Relaxed structures: Fm-3m Au(100) on P4/nmm BaHI(001)

5 cells of Au(100) on 2 of BaHI(001), with [031] along [110]; the film is strained by +2.6% and +2.6% in the plane and −4.8% along its normal. The learned potential PET-MAD placed the film on the substrate, for up to three pairs of terminations. DFT then relaxed up to 6 Å on each side of the interface, with the rest of the substrate held and the rest of the film rigid, and the same atoms of each slab alone.

The interface (Au30Ba12H12I12), relaxed in r2SCAN+rVV10:
66
Lattice="4.7147 4.7147 0 -4.7147 4.7147 0 0 0 46.08" pbc="T T F"
I -2.358 4.715 6.613
I 2.357 4.715 6.613
Ba 0 2.358 8.024
Ba 0 7.073 8.024
H 0 -0.001 9.324
H 2.351 2.355 9.324
H 0 4.714 9.324
H 2.351 7.069 9.324
Ba -2.362 4.716 10.648
Ba 2.353 4.716 10.648
I 0 2.357 11.918
I 0 7.072 11.918
I -2.357 4.715 14.36
I 2.357 4.715 14.36
Ba 0 2.357 15.657
Ba 0 7.072 15.657
H 0 0 16.989
H -2.357 2.357 16.989
H 2.357 2.357 16.989
H 0 4.715 16.989
Ba -2.357 4.715 18.32
Ba 2.357 4.715 18.32
I 0 2.357 19.617
I 0 7.072 19.617
I -2.357 4.715 22.06
I 2.357 4.715 22.06
Ba -0.002 2.359 23.342
Ba -0.002 7.074 23.342
H -2.354 2.365 24.672
H 2.348 2.356 24.67
H -0.008 4.723 24.671
H 0 9.425 24.671
Ba -2.362 4.719 26.016
Ba 2.353 4.718 26.018
I -0.006 2.363 27.143
I -0.007 7.077 27.142
Au 1.61 1.928 29.674
Au -1.668 2.846 29.675
Au 2.331 4.744 29.692
Au -0.488 5.46 29.673
Au 0.428 8.736 29.677
Au -0.512 1.046 31.618
Au 0.453 3.73 31.618
Au 1.311 6.617 31.619
Au -1.373 7.583 31.619
Au -2.388 4.746 31.65
Au 1.398 1.924 33.585
Au -1.46 2.852 33.584
Au 2.327 4.745 33.592
Au -0.494 5.673 33.585
Au 0.433 8.531 33.583
Au -0.502 0.973 35.535
Au 0.44 3.802 35.535
Au -2.388 4.745 35.535
Au 1.383 6.631 35.535
Au -1.445 7.574 35.535
Au 1.383 1.912 37.514
Au -1.446 2.855 37.514
Au 2.326 4.741 37.514
Au -0.503 5.684 37.514
Au 0.44 8.513 37.514
Au -0.5 0.969 39.453
Au 0.443 3.798 39.453
Au -2.386 4.741 39.453
Au 1.386 6.627 39.453
Au -1.443 7.57 39.453

The strained slab of Fm-3m Au(100) alone (Au30), relaxed in r2SCAN+rVV10:
30
Lattice="4.7147 4.7147 0 -4.7147 4.7147 0 0 0 23.04" pbc="T T F"
Au 1.384 1.92 6.616
Au -1.445 2.862 6.616
Au 2.327 4.748 6.616
Au -0.502 5.691 6.616
Au 0.441 8.52 6.616
Au -0.505 0.976 8.552
Au 0.438 3.805 8.552
Au -2.39 4.748 8.552
Au 1.381 6.634 8.552
Au -1.448 7.577 8.552
Au 1.381 1.921 10.534
Au -1.448 2.864 10.534
Au 2.324 4.75 10.534
Au -0.505 5.692 10.534
Au 0.438 8.521 10.534
Au -0.504 0.978 12.506
Au 0.438 3.807 12.506
Au -2.39 4.75 12.506
Au 1.381 6.636 12.506
Au -1.447 7.579 12.506
Au 1.381 1.917 14.485
Au -1.448 2.86 14.485
Au 2.324 4.746 14.485
Au -0.505 5.689 14.485
Au 0.438 8.518 14.485
Au -0.502 0.974 16.424
Au 0.441 3.803 16.424
Au -2.388 4.746 16.424
Au 1.384 6.632 16.424
Au -1.445 7.575 16.424
